Relaxed structures: R-3m MoB2(01-12) on P63mc InN(0001)B

4 cells of MoB2(01-12) on 8 of InN(0001)B, with [01-1-1] along [11-20]; the film is strained by +1.9% and −1.4% in the plane and +0.1% along its normal. The learned potential PET-MAD placed the film on the substrate, for up to three pairs of terminations. DFT then relaxed up to 6 Å on each side of the interface, with the rest of the substrate held and the rest of the film rigid, and the same atoms of each slab alone.

The interface (80 B, 64 In, 40 Mo and 64 N atoms), relaxed in r2SCAN+rVV10:
248
Lattice="7.0808 0 0 0 12.2644 0 0 0 50.4" pbc="T T F"
N 1.773 3.069 7.68
N 5.313 9.201 7.68
In 0.16 2.138 8.831
In 3.386 2.135 8.832
In 1.773 4.931 8.83
In 3.7 8.27 8.831
In 6.926 8.268 8.832
In 5.314 11.063 8.83
N 5.313 1.023 9.307
N 1.773 7.155 9.307
In 5.312 5.112 9.467
In 1.771 11.244 9.467
N 1.772 1.009 9.781
N 3.554 4.098 9.781
N 7.07 4.101 9.779
N 5.312 7.142 9.781
N 0.014 10.231 9.781
N 3.529 10.233 9.779
In 5.312 1.023 11.632
In 1.771 7.155 11.632
In 1.77 1.05 11.931
In 0.024 4.076 11.928
In 3.516 4.074 11.93
In 5.31 7.183 11.931
In 3.564 10.208 11.928
In 7.056 10.207 11.93
N 3.585 2.019 12.518
N 7.036 2.022 12.519
N 5.31 5.111 12.541
N 1.769 5.161 12.519
N 0.045 8.151 12.518
N 3.496 8.154 12.519
N 1.77 11.243 12.541
N 5.31 11.293 12.519
In 0 2.044 14.696
In 3.54 2.044 14.696
In 1.77 5.11 14.696
In 5.311 5.11 14.696
In 0 8.176 14.696
In 3.54 8.176 14.696
In 1.77 11.242 14.696
In 5.311 11.242 14.696
N 1.77 1.022 15.39
N 5.311 1.022 15.39
N 0 4.088 15.39
N 3.54 4.088 15.39
N 1.77 7.154 15.39
N 5.311 7.154 15.39
N 0 10.22 15.39
N 3.54 10.22 15.39
In 1.77 1.022 17.557
In 5.311 1.022 17.557
In 0 4.088 17.557
In 3.54 4.088 17.557
In 1.77 7.154 17.557
In 5.311 7.154 17.557
In 0 10.22 17.557
In 3.54 10.22 17.557
N 0 2.044 18.251
N 3.54 2.044 18.251
N 1.77 5.11 18.251
N 5.311 5.11 18.251
N 0 8.176 18.251
N 3.54 8.176 18.251
N 1.77 11.242 18.251
N 5.311 11.242 18.251
In 0 2.044 20.419
In 3.54 2.044 20.419
In 1.77 5.11 20.419
In 5.311 5.11 20.419
In 0 8.176 20.419
In 3.54 8.176 20.419
In 1.77 11.242 20.419
In 5.311 11.242 20.419
N 1.77 1.022 21.113
N 5.311 1.022 21.113
N 0 4.088 21.113
N 3.54 4.088 21.113
N 1.77 7.154 21.113
N 5.311 7.154 21.113
N 0 10.22 21.113
N 3.54 10.22 21.113
In 1.77 1.022 23.28
In 5.311 1.022 23.28
In 0 4.088 23.28
In 3.54 4.088 23.28
In 1.77 7.154 23.28
In 5.311 7.154 23.28
In 0 10.22 23.28
In 3.54 10.22 23.28
N 0 2.044 23.974
N 3.54 2.044 23.974
N 1.77 5.11 23.974
N 5.311 5.11 23.974
N 0 8.176 23.974
N 3.54 8.176 23.974
N 1.77 11.242 23.974
N 5.311 11.242 23.974
In 7.047 2.04 26.119
In 3.574 2.066 26.104
In 1.728 5.075 26.09
In 3.581 8.201 26.103
In 7.07 8.172 26.127
In 1.845 11.194 26.142
In 5.349 11.269 26.13
In 5.245 5.093 26.419
N 1.776 1.014 26.678
N 0.024 4.037 26.83
N 1.793 7.157 26.785
N 0.038 10.23 26.817
N 3.62 10.206 26.814
N 5.302 1.038 26.939
N 3.39 4.027 26.856
N 5.314 7.25 26.9
In 1.884 1.055 28.745
N 5.208 5.005 28.845
In 2.062 6.964 28.859
In 0.228 9.998 28.931
In 7.048 4.051 29.004
In 3.954 10.349 28.997
In 5.088 0.697 29.12
In 3.322 4.186 29.084
In 5.202 7.063 29.091
N 2.047 11.259 29.32
N 0.011 0.782 30.04
N 3.518 2.202 29.997
N 0.095 6.979 30.042
N 3.603 8.443 29.989
Mo 1.307 2.395 31.073
Mo 1.384 5.422 31.115
Mo 1.333 8.519 31.092
Mo 1.341 11.553 31.168
B 6.632 0.844 31.408
B 6.675 6.97 31.394
B 3.516 2.306 31.493
B 6.769 3.881 31.525
B 3.553 8.477 31.492
B 6.748 10.027 31.482
B 3.421 5.417 31.911
B 3.397 11.555 32.026
B 6.429 2.375 32.233
B 2.739 3.831 32.212
B 6.49 5.406 32.248
B 2.712 6.999 32.24
B 6.459 8.506 32.234
B 2.732 9.974 32.226
B 2.672 0.865 32.282
B 6.466 11.545 32.265
Mo 4.857 0.809 32.844
Mo 4.88 6.936 32.834
Mo 4.871 3.904 32.867
Mo 4.877 10.035 32.855
Mo 0.777 6.966 33.538
Mo 0.76 0.837 33.561
Mo 0.768 3.875 33.563
Mo 0.769 10.013 33.562
B 6.176 2.354 34.013
B 6.199 5.425 34.013
B 6.185 8.481 34.005
B 6.192 11.556 34.023
B 2.87 0.832 34.127
B 2.89 3.875 34.112
B 2.889 6.959 34.103
B 2.887 10.007 34.116
B 2.072 2.358 34.79
B 2.078 5.423 34.777
B 2.075 8.479 34.786
B 2.07 11.551 34.79
B 5.914 0.821 34.861
B 5.928 3.889 34.866
B 5.93 6.951 34.855
B 5.923 10.018 34.863
Mo 4.214 2.354 35.32
Mo 4.215 5.414 35.332
Mo 4.217 8.48 35.314
Mo 4.212 11.546 35.333
Mo 0.128 2.358 36.088
Mo 0.128 5.424 36.088
Mo 0.128 8.49 36.088
Mo 0.128 11.556 36.088
B 5.521 0.82 36.556
B 2.266 2.343 36.629
B 5.521 3.886 36.556
B 2.266 5.409 36.629
B 5.521 6.952 36.556
B 2.266 8.476 36.629
B 5.521 10.018 36.556
B 2.266 11.542 36.629
B 1.443 0.824 37.314
B 1.443 3.89 37.314
B 1.443 6.957 37.314
B 1.443 10.023 37.314
B 5.266 2.353 37.388
B 5.266 5.419 37.388
B 5.266 8.485 37.388
B 5.266 11.551 37.388
Mo 3.58 0.814 37.857
Mo 3.58 3.88 37.857
Mo 3.58 6.947 37.857
Mo 3.58 10.013 37.857
Mo 6.569 0.82 38.627
Mo 6.569 3.886 38.627
Mo 6.569 6.953 38.627
Mo 6.569 10.019 38.627
B 4.868 2.351 39.093
B 4.868 5.417 39.093
B 4.868 8.483 39.093
B 4.868 11.549 39.093
B 1.642 0.818 39.154
B 1.642 3.884 39.154
B 1.642 6.95 39.154
B 1.642 10.016 39.154
B 0.825 2.35 39.8
B 0.825 5.417 39.8
B 0.825 8.482 39.8
B 0.825 11.549 39.8
B 4.617 0.818 39.949
B 4.617 3.884 39.949
B 4.617 6.95 39.949
B 4.617 10.016 39.949
Mo 2.956 2.351 40.374
Mo 2.956 5.417 40.374
Mo 2.956 8.483 40.374
Mo 2.956 11.55 40.374
Mo 5.942 2.353 41.104
Mo 5.942 5.419 41.104
Mo 5.942 8.485 41.104
Mo 5.942 11.551 41.104
B 4.382 0.819 41.805
B 1.018 2.351 41.756
B 4.382 3.885 41.805
B 1.018 5.417 41.756
B 4.382 6.951 41.805
B 1.018 8.483 41.756
B 4.382 10.017 41.805
B 1.018 11.549 41.756
B 0.299 0.817 42.009
B 0.299 3.883 42.009
B 0.299 6.949 42.009
B 0.299 10.015 42.009
B 4.011 2.352 42.475
B 4.011 5.418 42.475
B 4.011 8.484 42.475
B 4.011 11.55 42.475
Mo 2.406 0.817 42.748
Mo 2.406 3.883 42.748
Mo 2.406 6.95 42.748
Mo 2.406 10.015 42.748

The strained slab of R-3m MoB2(01-12) alone (80 B and 40 Mo atoms), relaxed in r2SCAN+rVV10:
120
Lattice="7.0808 0 0 0 12.2644 0 0 0 25.6" pbc="T T F"
Mo 1.365 2.343 7.059
Mo 1.365 5.409 7.059
Mo 1.365 8.475 7.059
Mo 1.365 11.541 7.059
B 6.793 0.809 7.251
B 6.793 3.876 7.25
B 6.793 6.942 7.25
B 6.793 10.008 7.25
B 3.474 2.343 7.77
B 3.474 5.409 7.77
B 3.474 8.475 7.77
B 3.474 11.541 7.771
B 6.424 2.342 7.888
B 6.424 5.409 7.887
B 6.424 8.475 7.887
B 6.424 11.541 7.888
B 2.744 0.81 8.009
B 2.744 3.876 8.009
B 2.744 6.942 8.009
B 2.744 10.008 8.009
Mo 4.905 0.809 8.665
Mo 4.905 3.875 8.665
Mo 4.905 6.941 8.665
Mo 4.905 10.007 8.665
Mo 0.808 0.81 9.384
Mo 0.808 3.876 9.384
Mo 0.808 6.942 9.384
Mo 0.808 10.008 9.384
B 6.22 2.343 9.816
B 6.22 5.409 9.816
B 6.22 8.476 9.816
B 6.22 11.541 9.816
B 2.911 0.809 9.976
B 2.911 3.875 9.976
B 2.911 6.941 9.976
B 2.911 10.007 9.976
B 2.099 2.342 10.614
B 2.099 5.408 10.614
B 2.099 8.475 10.614
B 2.099 11.54 10.614
B 5.967 0.81 10.672
B 5.967 3.877 10.672
B 5.967 6.943 10.672
B 5.967 10.009 10.672
Mo 4.249 2.341 11.143
Mo 4.249 5.407 11.143
Mo 4.249 8.473 11.143
Mo 4.249 11.539 11.143
Mo 0.156 2.347 11.914
Mo 0.156 5.413 11.914
Mo 0.156 8.479 11.914
Mo 0.156 11.545 11.914
B 5.548 0.808 12.382
B 5.548 3.875 12.382
B 5.548 6.941 12.382
B 5.548 10.007 12.382
B 2.293 2.332 12.455
B 2.293 5.398 12.455
B 2.293 8.464 12.455
B 2.293 11.53 12.455
B 1.471 0.813 13.141
B 1.471 3.879 13.141
B 1.471 6.945 13.141
B 1.471 10.011 13.141
B 5.294 2.342 13.214
B 5.294 5.408 13.214
B 5.294 8.474 13.214
B 5.294 11.54 13.214
Mo 3.608 0.803 13.684
Mo 3.608 3.869 13.684
Mo 3.608 6.935 13.684
Mo 3.608 10.001 13.684
Mo 6.597 0.809 14.453
Mo 6.597 3.875 14.453
Mo 6.597 6.941 14.453
Mo 6.597 10.007 14.453
B 4.896 2.339 14.919
B 4.896 5.405 14.919
B 4.896 8.472 14.919
B 4.896 11.538 14.919
B 1.67 0.807 14.981
B 1.67 3.873 14.981
B 1.67 6.939 14.981
B 1.67 10.005 14.981
B 0.853 2.339 15.627
B 0.853 5.405 15.627
B 0.853 8.471 15.627
B 0.853 11.537 15.627
B 4.645 0.807 15.775
B 4.645 3.873 15.775
B 4.645 6.939 15.775
B 4.645 10.005 15.775
Mo 2.983 2.34 16.201
Mo 2.983 5.406 16.201
Mo 2.983 8.472 16.201
Mo 2.983 11.538 16.201
Mo 5.97 2.341 16.93
Mo 5.97 5.408 16.93
Mo 5.97 8.474 16.93
Mo 5.97 11.54 16.93
B 4.41 0.808 17.632
B 1.045 2.34 17.582
B 4.41 3.874 17.632
B 1.045 5.406 17.582
B 4.41 6.94 17.632
B 1.045 8.472 17.582
B 4.41 10.006 17.632
B 1.045 11.538 17.582
B 0.327 0.805 17.835
B 0.327 3.872 17.835
B 0.327 6.938 17.835
B 0.327 10.004 17.835
B 4.039 2.341 18.302
B 4.039 5.407 18.302
B 4.039 8.473 18.302
B 4.039 11.539 18.302
Mo 2.434 0.806 18.575
Mo 2.434 3.872 18.575
Mo 2.434 6.938 18.575
Mo 2.434 10.004 18.575

The interface (80 B, 64 In, 40 Mo and 64 N atoms), relaxed in r2SCAN+rVV10:
248
Lattice="7.0808 0 0 0 12.2644 0 0 0 48" pbc="T T F"
In 1.82 0.994 6.876
In 5.258 0.995 6.88
In 0.003 4.152 6.879
In 1.717 7.127 6.88
In 5.361 7.126 6.876
In 3.543 10.284 6.879
N 7.08 2.046 7.197
N 3.538 2.089 7.196
N 1.81 5.092 7.193
N 5.274 5.089 7.193
N 3.539 8.178 7.197
N 7.079 8.221 7.196
N 1.734 11.221 7.193
N 5.351 11.224 7.193
In 1.809 5.09 9.35
In 5.349 11.222 9.35
In 3.54 2.089 9.352
In 5.272 5.088 9.351
In -0.001 8.221 9.352
In 1.732 11.22 9.351
In 0 2.046 9.479
In 3.541 8.178 9.479
N 1.778 1.018 10.055
N 5.302 1.019 10.054
N 0.001 4.099 10.055
N 3.539 4.089 10.1
N 1.762 7.151 10.054
N 5.319 7.151 10.055
N 3.541 10.231 10.055
N 7.08 10.221 10.1
In 1.77 1.022 12.233
In 5.311 1.022 12.233
In 0 4.088 12.233
In 3.54 4.088 12.233
In 1.77 7.154 12.233
In 5.311 7.154 12.233
In 0 10.22 12.233
In 3.54 10.22 12.233
N 0 2.044 12.927
N 3.54 2.044 12.927
N 1.77 5.11 12.927
N 5.311 5.11 12.927
N 0 8.176 12.927
N 3.54 8.176 12.927
N 1.77 11.242 12.927
N 5.311 11.242 12.927
In 0 2.044 15.094
In 3.54 2.044 15.094
In 1.77 5.11 15.094
In 5.311 5.11 15.094
In 0 8.176 15.094
In 3.54 8.176 15.094
In 1.77 11.242 15.094
In 5.311 11.242 15.094
N 1.77 1.022 15.789
N 5.311 1.022 15.789
N 0 4.088 15.789
N 3.54 4.088 15.789
N 1.77 7.154 15.789
N 5.311 7.154 15.789
N 0 10.22 15.789
N 3.54 10.22 15.789
In 1.77 1.022 17.956
In 5.311 1.022 17.956
In 0 4.088 17.956
In 3.54 4.088 17.956
In 1.77 7.154 17.956
In 5.311 7.154 17.956
In 0 10.22 17.956
In 3.54 10.22 17.956
N 0 2.044 18.65
N 3.54 2.044 18.65
N 1.77 5.11 18.65
N 5.311 5.11 18.65
N 0 8.176 18.65
N 3.54 8.176 18.65
N 1.77 11.242 18.65
N 5.311 11.242 18.65
In 0 2.044 20.817
In 3.54 2.044 20.817
In 1.77 5.11 20.817
In 5.311 5.11 20.817
In 0 8.176 20.817
In 3.54 8.176 20.817
In 1.77 11.242 20.817
In 5.311 11.242 20.817
N 1.77 1.022 21.512
N 5.311 1.022 21.512
N 0 4.088 21.512
N 3.54 4.088 21.512
N 1.77 7.154 21.512
N 5.311 7.154 21.512
N 0 10.22 21.512
N 3.54 10.22 21.512
In 1.83 0.988 23.631
In 1.83 7.12 23.631
In 5.307 1.025 23.666
In 3.505 4.118 23.68
In 7.033 4.127 23.703
In 5.307 7.157 23.666
In 3.505 10.251 23.68
In 7.033 10.259 23.703
N 0.052 2.028 24.211
N 0.052 8.16 24.211
N 3.544 2.074 24.37
N 1.734 5.118 24.442
N 5.248 5.145 24.441
N 3.544 8.206 24.37
N 1.734 11.25 24.442
N 5.248 11.277 24.441
In 0.249 1.907 26.302
In 0.249 8.039 26.302
In 3.637 2.1 26.515
In 3.637 8.233 26.515
In 1.65 5.072 26.637
In 5.204 5.233 26.645
In 1.65 11.204 26.637
In 5.204 11.365 26.645
N 6.924 3.957 26.995
N 6.924 10.09 26.995
N 5.47 1.187 27.183
N 5.47 7.319 27.183
N 1.977 0.967 27.357
N 3.411 4.085 27.438
N 1.977 7.099 27.357
N 3.411 10.218 27.438
In 6.047 2.865 28.623
In 6.047 8.997 28.623
Mo 2.559 0.842 29.386
Mo 2.735 3.896 29.428
Mo 2.559 6.974 29.386
Mo 2.735 10.028 29.428
B 1.065 2.372 29.91
B 1.038 5.41 29.878
B 1.065 8.504 29.91
B 1.038 11.543 29.878
B 4.661 0.821 30.334
B 4.714 3.876 30.25
B 4.661 6.953 30.334
B 4.714 10.008 30.25
B 0.702 0.805 30.596
B 0.771 3.905 30.637
B 3.959 5.412 30.615
B 0.702 6.937 30.596
B 0.771 10.037 30.637
B 3.959 11.544 30.615
B 3.905 2.354 30.669
B 3.905 8.486 30.669
Mo 6.124 2.332 31.249
Mo 6.152 5.423 31.221
Mo 6.124 8.464 31.249
Mo 6.152 11.555 31.221
Mo 2.029 2.336 31.972
Mo 2.039 5.43 31.958
Mo 2.029 8.468 31.972
Mo 2.039 11.562 31.958
B 0.369 0.813 32.402
B 0.385 3.889 32.406
B 0.369 6.945 32.402
B 0.385 10.022 32.406
B 4.157 5.425 32.531
B 4.157 11.557 32.531
B 4.147 2.335 32.552
B 4.147 8.467 32.552
B 3.345 0.811 33.195
B 3.344 3.884 33.184
B 0.113 5.419 33.25
B 3.345 6.943 33.195
B 3.344 10.016 33.184
B 0.113 11.551 33.25
B 0.121 2.35 33.261
B 0.121 8.482 33.261
Mo 5.493 0.815 33.726
Mo 5.495 3.882 33.712
Mo 5.493 6.947 33.726
Mo 5.495 10.015 33.712
Mo 1.406 0.824 34.484
Mo 1.406 3.89 34.484
Mo 1.406 6.956 34.484
Mo 1.406 10.022 34.484
B 3.544 0.809 35.025
B 6.799 2.351 34.953
B 3.544 3.875 35.025
B 6.799 5.417 34.953
B 3.544 6.941 35.025
B 6.799 8.483 34.953
B 3.544 10.007 35.025
B 6.799 11.549 34.953
B 2.721 2.356 35.711
B 2.721 5.422 35.711
B 2.721 8.488 35.711
B 2.721 11.554 35.711
B 6.544 0.819 35.784
B 6.544 3.885 35.784
B 6.544 6.951 35.784
B 6.544 10.017 35.784
Mo 4.858 2.346 36.254
Mo 4.858 5.412 36.254
Mo 4.858 8.478 36.254
Mo 4.858 11.544 36.254
Mo 0.767 2.352 37.023
Mo 0.767 5.418 37.023
Mo 0.767 8.484 37.023
Mo 0.767 11.55 37.023
B 6.146 0.816 37.49
B 6.146 3.882 37.49
B 6.146 6.948 37.49
B 6.146 10.014 37.49
B 2.921 2.349 37.551
B 2.921 5.415 37.551
B 2.921 8.481 37.551
B 2.921 11.547 37.551
B 2.104 0.816 38.197
B 2.104 3.882 38.197
B 2.104 6.948 38.197
B 2.104 10.014 38.197
B 5.896 2.349 38.346
B 5.896 5.415 38.346
B 5.896 8.482 38.346
B 5.896 11.548 38.346
Mo 4.234 0.817 38.771
Mo 4.234 3.883 38.771
Mo 4.234 6.949 38.771
Mo 4.234 10.015 38.771
Mo 0.139 0.818 39.501
Mo 0.139 3.884 39.501
Mo 0.139 6.95 39.501
Mo 0.139 10.016 39.501
B 2.296 0.816 40.152
B 5.66 2.35 40.202
B 2.296 3.883 40.152
B 5.66 5.417 40.202
B 2.296 6.949 40.152
B 5.66 8.483 40.202
B 2.296 10.015 40.152
B 5.66 11.549 40.202
B 1.577 2.348 40.406
B 1.577 5.414 40.406
B 1.577 8.48 40.406
B 1.577 11.546 40.406
B 5.29 0.817 40.872
B 5.29 3.884 40.872
B 5.29 6.95 40.872
B 5.29 10.016 40.872
Mo 3.684 2.349 41.145
Mo 3.684 5.415 41.145
Mo 3.684 8.481 41.145
Mo 3.684 11.547 41.145
